Relaxed point defects in GdRh2B2C (I4/mmm)

Each is one defect in a periodic cell, named by the atoms that it adds and removes. Nearby atoms may have rearranged, and its site needn't be the most stable one. Unless it was free, the lattice is the bulk crystal's, which may come from another functional.

One interstitial H atom (B4C2Gd2HRh4), relaxed in r2SCAN with the lattice free:
13
Lattice="3.7848 3.7848 0 -1.8926 1.8926 -5.2547 -7.5708 7.5708 -10.509" pbc="T T T"
B -5.71 9.488 -12.009
Gd -3.817 11.38 -10.637
Gd -3.817 7.595 -10.529
C -1.925 9.488 -10.464
B -1.925 9.488 -8.97
Rh -3.813 5.703 -7.888
Rh -1.926 7.591 -7.888
B -0.031 7.593 -6.688
C -0.031 3.809 -5.249
B -0.031 3.809 -3.756
H 1.856 5.707 -3.029
Rh -0.03 1.92 -2.633
Rh 1.857 3.808 -2.633
